Relaxed point defects in CsScTe2 (R-3m)

Each is one defect in a periodic cell, named by the atoms that it adds and removes. Nearby atoms may have rearranged, and its site needn't be the most stable one. Unless it was free, the lattice is the bulk crystal's, which may come from another functional.

Sc in place of one Te atom (Cs12Sc13Te23, charge +1), relaxed in r2SCAN:
48
Lattice="-8.706 2.5132 -8.8382 -2.1765 -8.7962 -8.8382 -10.8825 1.2566 8.8382" pbc="T T T"
Sc -10.881 -3.573 -13.31
Te -6.489 -6.263 -11.633
Te -13.047 -2.495 -11.637
Te -8.723 -2.521 -11.622
Cs -8.759 -5.063 -8.872
Cs -13.013 -5.049 -8.878
Cs -2.194 -8.756 -8.816
Cs -17.433 -4.977 -8.822
Cs -10.862 -1.202 -8.8
Cs -6.56 -1.214 -8.814
Te -13.242 -0.06 -6.112
Te -8.694 -7.498 -5.974
Te -4.322 -7.434 -5.986
Te -15.25 -3.771 -6.024
Te -19.627 -3.701 -5.969
Te -10.909 -3.748 -6.035
Te -6.512 -3.735 -6.026
Te -8.714 0.122 -5.869
Sc -6.164 1.295 -4.659
Sc -11.243 1.351 -4.645
Sc -8.712 -2.627 -4.502
Sc -13.121 -2.506 -4.457
Sc -10.896 -6.261 -4.405
Sc -15.185 -6.247 -4.387
Sc -6.536 -6.229 -4.405
Sc -17.398 -2.517 -4.375
Sc -4.315 -2.469 -4.428
Sc -15.286 1.27 -4.38
Sc -8.715 0.675 -3.057
Te -10.849 -1.197 -2.867
Te -13.04 -4.985 -2.805
Te -8.722 -4.997 -2.818
Te -15.226 -1.235 -2.79
Te -6.542 -1.18 -2.824
Te -2.18 -1.229 -2.792
Te -17.422 2.551 -2.782
Te -13.115 2.577 -2.803
Cs -12.972 0.036 -0.056
Cs -6.587 -3.798 -0.034
Cs -15.227 -3.72 0.001
Cs -10.882 -3.747 0.012
Cs -4.343 0.054 0.029
Cs -8.668 -0.134 0.378
Te -15.052 1.173 2.712
Te -13.038 -2.437 2.816
Te -8.737 -2.547 2.903
Te -10.873 1.279 2.857
Sc -10.875 -1.219 4.493

Sc in place of one Te atom (Cs12Sc13Te23, charge +3), relaxed in r2SCAN:
48
Lattice="-8.706 2.5132 -8.8382 -2.1765 -8.7962 -8.8382 -10.8825 1.2566 8.8382" pbc="T T T"
Te -12.857 -5.22 -14.37
Te -8.97 -5.18 -14.423
Sc -10.876 -3.329 -13.217
Te -8.707 -2.48 -11.558
Te -13.098 -2.449 -11.607
Te -6.342 -6.254 -11.539
Cs -2.238 -8.756 -8.827
Cs -13.122 -5.033 -8.781
Cs -10.99 -1.217 -8.823
Cs -4.272 -5.14 -8.727
Cs -8.679 -5.006 -8.747
Cs -17.697 -4.871 -8.689
Te -8.431 -0.246 -6.403
Te -13.42 -0.084 -6.138
Te -8.671 -7.544 -5.963
Te -15.293 -3.781 -6.015
Te -10.903 -3.755 -6.031
Te -6.435 -3.832 -5.991
Sc -8.649 -2.557 -4.565
Sc -13.115 -2.555 -4.51
Sc -5.824 1.142 -4.512
Sc -15.054 -6.271 -4.384
Sc -10.87 -6.259 -4.427
Sc -4.323 -2.452 -4.396
Sc -11.795 1.248 -4.355
Sc -15.468 1.254 -4.366
Sc -6.603 -6.253 -4.315
Sc -17.391 -2.519 -4.304
Sc -8.793 1.318 -4.24
Te -10.647 -0.961 -2.987
Te -6.622 -1.057 -2.879
Te -8.748 -4.958 -2.841
Te -12.979 -4.95 -2.811
Te -15.164 -1.309 -2.838
Te -2.178 -1.216 -2.78
Te -17.481 2.567 -2.753
Te -13.431 2.624 -2.575
Cs -6.661 -3.751 -0.079
Cs -17.119 -0.103 -0.1
Cs -12.885 -0.079 -0.094
Cs -10.887 -3.718 -0.01
Cs -4.256 0.035 0.09
Cs -8.613 -0.04 0.224
Te -14.87 1.165 2.675
Te -13.034 -2.372 2.803
Te -10.819 1.258 2.834
Te -8.82 -2.573 2.887
Sc -10.872 -1.176 4.509

Sc in place of one Te atom (Cs12Sc13Te23, charge +5), relaxed in r2SCAN:
48
Lattice="-8.706 2.5132 -8.8382 -2.1765 -8.7962 -8.8382 -10.8825 1.2566 8.8382" pbc="T T T"
Te -12.961 -5 -14.7
Sc -10.851 -3.391 -13.359
Te -13.021 -2.469 -11.661
Te -6.524 -6.287 -11.629
Te -8.752 -2.516 -11.612
Cs -17.462 -4.972 -8.849
Cs -13.117 -4.965 -8.766
Cs -4.349 -5.015 -8.824
Cs -10.87 -1.172 -8.829
Cs -8.669 -4.981 -8.735
Te -13.347 -0.088 -6.143
Te -15.336 -3.789 -6.008
Te -10.936 -3.697 -6.007
Te -6.462 -3.694 -5.979
Te -8.675 -7.502 -5.944
Te -19.672 -3.746 -5.879
Te -8.699 0.232 -5.846
Sc -11.492 1.296 -4.736
Sc -5.921 1.308 -4.746
Sc -8.712 -2.772 -4.527
Sc -13.27 -2.598 -4.475
Sc -15.105 -6.265 -4.373
Sc -10.899 -6.275 -4.421
Sc -6.525 -6.238 -4.4
Sc -4.187 -2.527 -4.439
Sc -15.389 1.275 -4.362
Sc -17.424 -2.474 -4.334
Sc -8.699 0.338 -3.207
Te -10.895 -1.147 -2.883
Te -13.03 -4.951 -2.805
Te -8.72 -5.005 -2.824
Te -15.236 -1.241 -2.791
Te -2.181 -1.215 -2.793
Te -6.48 -1.108 -2.828
Te -13.082 2.542 -2.806
Te -17.432 2.578 -2.769
Cs -6.629 -3.814 -0.065
Cs -12.975 0.015 -0.09
Cs -13.076 -7.443 -0.031
Cs -10.86 -3.785 0.027
Cs -17.43 0.047 -0.024
Cs -4.285 0.084 0.073
Cs -8.65 -0.111 0.44
Te -12.988 -2.362 2.742
Te -14.972 1.164 2.678
Te -8.768 -2.553 2.914
Te -10.87 1.286 2.852
Sc -10.851 -1.179 4.503

Sc in place of one Te atom (Cs12Sc13Te23, charge +2, atomic moments summing to 1 μB), relaxed in r2SCAN:
48
Lattice="-8.706 2.5132 -8.8382 -2.1765 -8.7962 -8.8382 -10.8825 1.2566 8.8382" pbc="T T T"
Sc -10.872 -3.508 -13.332
Te -6.484 -6.267 -11.639
Te -13.034 -2.491 -11.642
Te -8.734 -2.517 -11.621
Cs -12.989 -5.067 -8.881
Cs -8.771 -5.074 -8.87
Cs -17.434 -4.976 -8.827
Cs -10.868 -1.202 -8.804
Cs -6.556 -1.225 -8.826
Te -13.263 -0.067 -6.115
Te -8.687 -7.499 -5.962
Te -4.303 -7.452 -5.952
Te -15.256 -3.784 -6.014
Te -10.909 -3.739 -6.027
Te -6.511 -3.731 -6.015
Te -19.639 -3.713 -5.937
Te -8.711 0.123 -5.903
Sc -11.29 1.335 -4.657
Sc -6.127 1.297 -4.653
Sc -8.714 -2.619 -4.495
Sc -13.138 -2.529 -4.459
Sc -15.162 -6.257 -4.383
Sc -10.889 -6.258 -4.407
Sc -6.537 -6.229 -4.401
Sc -17.398 -2.505 -4.363
Sc -4.308 -2.485 -4.425
Sc -15.31 1.272 -4.375
Sc -8.714 0.686 -3.105
Te -10.858 -1.189 -2.869
Te -13.037 -4.976 -2.805
Te -8.721 -4.991 -2.819
Te -15.223 -1.239 -2.792
Te -6.548 -1.183 -2.817
Te -2.186 -1.232 -2.794
Te -17.423 2.557 -2.78
Te -13.109 2.569 -2.808
Cs -12.971 0.033 -0.064
Cs -13.077 -7.482 0.005
Cs -6.592 -3.814 -0.036
Cs -15.24 -3.73 0.007
Cs -10.874 -3.745 0.012
Cs -4.339 0.057 0.039
Cs -8.663 -0.13 0.389
Te -15.047 1.171 2.718
Te -13.037 -2.41 2.797
Te -8.742 -2.552 2.913
Te -10.872 1.277 2.865
Sc -10.865 -1.208 4.496

Sc in place of one Te atom (Cs12Sc13Te23, charge +4, atomic moments summing to 0.7 μB), relaxed in r2SCAN:
48
Lattice="-8.706 2.5132 -8.8382 -2.1765 -8.7962 -8.8382 -10.8825 1.2566 8.8382" pbc="T T T"
Te -8.993 -5.218 -14.371
Te -12.852 -5.306 -14.277
Sc -10.862 -3.353 -13.154
Te -6.378 -6.317 -11.576
Te -13.069 -2.44 -11.565
Te -8.7 -2.479 -11.532
Cs -2.281 -8.705 -8.807
Cs -4.292 -5.115 -8.773
Cs -13.123 -5.025 -8.789
Cs -8.66 -4.997 -8.754
Cs -10.906 -1.154 -8.763
Cs -17.807 -4.846 -8.652
Te -8.198 -0.219 -6.39
Te -13.445 -0.072 -6.144
Te -6.399 -3.864 -5.967
Te -15.338 -3.805 -6.038
Te -10.87 -3.692 -6.014
Te -8.654 -7.531 -5.949
Sc -13.185 -2.606 -4.585
Sc -8.569 -2.553 -4.569
Sc -5.798 1.059 -4.611
Sc -15.051 -6.283 -4.383
Sc -10.879 -6.238 -4.437
Sc -4.27 -2.492 -4.391
Sc -15.567 1.259 -4.381
Sc -17.406 -2.545 -4.283
Sc -11.97 1.278 -4.305
Sc -8.826 1.339 -4.308
Sc -6.641 -6.235 -4.239
Te -10.547 -0.774 -3.033
Te -15.149 -1.313 -2.886
Te -6.592 -1.039 -2.87
Te -12.985 -4.93 -2.818
Te -8.769 -4.91 -2.82
Te -2.175 -1.227 -2.782
Te -17.529 2.588 -2.752
Te -13.533 2.632 -2.511
Cs -17.037 -0.111 -0.152
Cs -6.679 -3.786 -0.087
Cs -10.896 -3.656 -0.054
Cs -12.829 -0.12 -0.111
Cs -4.28 0.035 0.074
Cs -8.573 -0.065 0.233
Te -14.814 1.119 2.639
Te -13.036 -2.444 2.802
Te -10.809 1.261 2.818
Te -8.862 -2.622 2.879
Sc -10.89 -1.181 4.494

Sc in place of one Cs atom (Cs11Sc13Te24, charge +2), loosely relaxed in r2SCAN:
48
Lattice="-8.706 2.5132 -8.8382 -2.1765 -8.7962 -8.8382 -10.8825 1.2566 8.8382" pbc="T T T"
Te -13.022 -5.062 -14.778
Sc -10.906 -3.84 -13.212
Te -10.887 -6.288 -11.566
Te -6.573 -6.262 -11.597
Te -8.708 -2.559 -11.598
Te -13.036 -2.507 -11.61
Cs -4.343 -5.125 -8.765
Cs -17.547 -4.994 -8.754
Cs -13.082 -5.024 -8.78
Cs -8.715 -5.031 -8.791
Cs -15.193 -1.231 -8.82
Cs -6.607 -1.199 -8.763
Cs -10.771 -1.136 -8.789
Te -8.63 -7.586 -6.011
Te -6.572 -3.795 -5.989
Te -15.245 -3.701 -6.014
Te -10.887 -3.684 -6.007
Te -13.009 0.032 -6.007
Te -19.637 -3.799 -5.945
Te -8.717 0.05 -5.943
Sc -15.557 -6.103 -4.533
Sc -10.543 -6.09 -4.538
Sc -6.444 -6.316 -4.368
Sc -4.509 -2.603 -4.43
Sc -17.459 -2.539 -4.401
Sc -13.047 -2.355 -4.411
Sc -8.692 -2.42 -4.37
Sc -15.092 1.192 -4.41
Sc -6.601 1.27 -4.372
Sc -10.844 1.277 -4.326
Te -2.292 -1.323 -2.851
Te -8.65 -4.99 -2.779
Te -13.063 -4.88 -2.807
Te -15.244 -1.26 -2.788
Te -10.892 -1.266 -2.754
Te -6.515 -1.245 -2.773
Te -17.29 2.438 -2.808
Te -13.068 2.509 -2.755
Cs -10.923 -3.91 0.083
Cs -13.067 -0.003 0.064
Cs -8.719 -0.02 0.059
Cs -4.196 0.033 0.05
Te -13.126 -2.554 2.841
Te -8.653 -2.552 2.822
Te -15.307 1.222 2.842
Te -10.88 1.26 3.105
Sc -10.89 -1.621 4.304
Sc -10.877 1.263 5.9

Sc in place of one Cs atom (Cs11Sc13Te24, charge +1, atomic moments summing to 0.7 μB), relaxed in r2SCAN:
48
Lattice="-8.706 2.5132 -8.8382 -2.1765 -8.7962 -8.8382 -10.8825 1.2566 8.8382" pbc="T T T"
Te -13.025 -5.056 -14.786
Sc -10.909 -3.837 -13.215
Te -10.886 -6.286 -11.559
Te -6.582 -6.261 -11.603
Te -8.712 -2.569 -11.604
Te -13.033 -2.503 -11.607
Cs -4.363 -5.113 -8.75
Cs -17.549 -4.998 -8.773
Cs -13.077 -5.037 -8.771
Cs -8.709 -5.027 -8.783
Cs -6.608 -1.222 -8.751
Cs -10.776 -1.132 -8.782
Te -8.622 -7.585 -6.01
Te -19.63 -3.791 -5.957
Te -6.551 -3.785 -5.991
Te -15.253 -3.713 -6.022
Te -10.883 -3.676 -6.01
Te -13.003 0.034 -6.018
Te -8.713 0.044 -5.949
Sc -10.66 -6.157 -4.49
Sc -15.515 -6.122 -4.514
Sc -6.476 -6.312 -4.371
Sc -4.472 -2.579 -4.418
Sc -17.451 -2.534 -4.399
Sc -8.705 -2.456 -4.375
Sc -13.046 -2.374 -4.423
Sc -15.108 1.205 -4.422
Sc -6.599 1.27 -4.376
Sc -10.85 1.273 -4.336
Te -8.653 -4.996 -2.767
Te -13.13 -4.807 -2.796
Te -15.246 -1.26 -2.796
Te -10.888 -1.258 -2.751
Te -2.249 -1.304 -2.833
Te -6.513 -1.24 -2.77
Te -17.258 2.346 -2.796
Te -13.058 2.508 -2.75
Cs -6.489 -3.744 -0.001
Cs -10.926 -3.906 0.066
Cs -13.071 -0.006 0.06
Cs -8.727 -0.008 0.067
Cs -4.189 0.029 0.053
Te -13.115 -2.557 2.836
Te -8.665 -2.552 2.816
Te -15.301 1.234 2.837
Te -10.903 1.246 3.062
Sc -10.885 -1.58 4.32
Sc -10.786 1.314 5.9

One Cs vacancy (Cs23Sc24Te48, charge -1), relaxed in r2SCAN:
95
Lattice="-4.353 12.566 8.8382 13.059 2.5132 -8.8382 -6.5295 13.8226 -8.8382" pbc="T T T"
Te 6.527 13.857 -14.806
Te 4.39 17.569 -14.812
Sc 6.524 11.339 -13.257
Sc 2.21 18.831 -13.258
Sc 4.358 15.083 -13.231
Te 4.331 12.553 -11.644
Te 2.163 16.332 -11.639
Te 6.529 16.332 -11.612
Te 4.351 20.118 -11.639
Cs 10.975 6.116 -8.84
Cs 4.346 10.04 -8.839
Cs 8.716 10.017 -8.847
Cs -0.018 10.06 -8.824
Cs -2.374 13.824 -8.836
Cs 2.139 13.814 -8.831
Cs 6.514 13.797 -8.839
Cs -0.03 17.589 -8.845
Cs 4.33 17.604 -8.838
Cs 2.163 21.39 -8.844
Te 6.562 3.762 -6.026
Te 0.008 7.538 -6.005
Te 4.364 7.533 -6.018
Te 8.728 7.518 -6.027
Te -2.177 11.308 -5.989
Te 2.18 11.298 -6.005
Te 6.533 11.287 -6.034
Te -4.385 15.06 -5.969
Te -0.029 15.072 -6.019
Te 4.334 15.08 -6.035
Te -6.532 18.84 -6.002
Te -2.206 18.844 -6.021
Te 2.158 18.861 -6.023
Te 6.516 18.863 -6.036
Te -4.368 22.623 -6.015
Te -0.011 22.647 -6.021
Te 4.347 22.646 -6.019
Te -2.173 26.391 -6.006
Sc 6.529 1.256 -4.419
Sc 4.372 5.017 -4.422
Sc -2.173 8.787 -4.41
Sc 2.191 8.785 -4.408
Sc 6.548 8.787 -4.423
Sc -4.362 12.569 -4.391
Sc 0.008 12.566 -4.411
Sc 4.383 12.575 -4.421
Sc 8.708 12.578 -4.444
Sc -6.532 16.323 -4.393
Sc -2.208 16.326 -4.416
Sc 2.168 16.335 -4.427
Sc 6.537 16.331 -4.446
Sc -4.372 20.114 -4.414
Sc -0.016 20.116 -4.43
Sc 4.349 20.114 -4.428
Sc -2.197 23.883 -4.416
Te 6.56 13.84 -2.868
Te 4.349 2.509 -2.831
Te -2.171 6.256 -2.819
Te 2.186 6.253 -2.818
Te 6.543 6.277 -2.823
Te -4.341 10.036 -2.802
Te 0.018 10.041 -2.814
Te 4.381 10.056 -2.816
Te 8.708 10.061 -2.835
Te -2.158 13.821 -2.802
Te 2.204 13.829 -2.819
Te -4.357 17.614 -2.803
Te -0.004 17.603 -2.833
Te 4.353 17.593 -2.849
Te -6.552 21.383 -2.809
Te -2.188 21.368 -2.82
Te 2.168 21.363 -2.833
Te -4.386 25.138 -2.812
Cs 2.082 3.603 0
Cs 0.012 7.511 0.006
Cs 4.352 7.539 0
Cs -2.155 11.296 0
Cs 2.206 11.312 0.007
Cs 6.623 11.475 0.001
Cs -4.339 15.103 0
Cs 0.036 15.087 -0.007
Cs 4.549 15.078 -0.002
Cs 2.193 18.841 -0.015
Cs -6.541 18.884 0.008
Cs -2.17 18.86 0.001
Cs -8.8 22.784 0.002
Te -2.175 8.782 2.802
Te -4.354 12.567 2.775
Te 0.013 12.568 2.801
Te -2.156 16.348 2.806
Sc -2.177 6.283 4.42
Sc -0.034 10.069 4.421
Sc -2.182 13.818 4.393
Sc -4.349 17.561 4.419
Te -2.214 11.332 5.976
Te -4.352 15.042 5.969
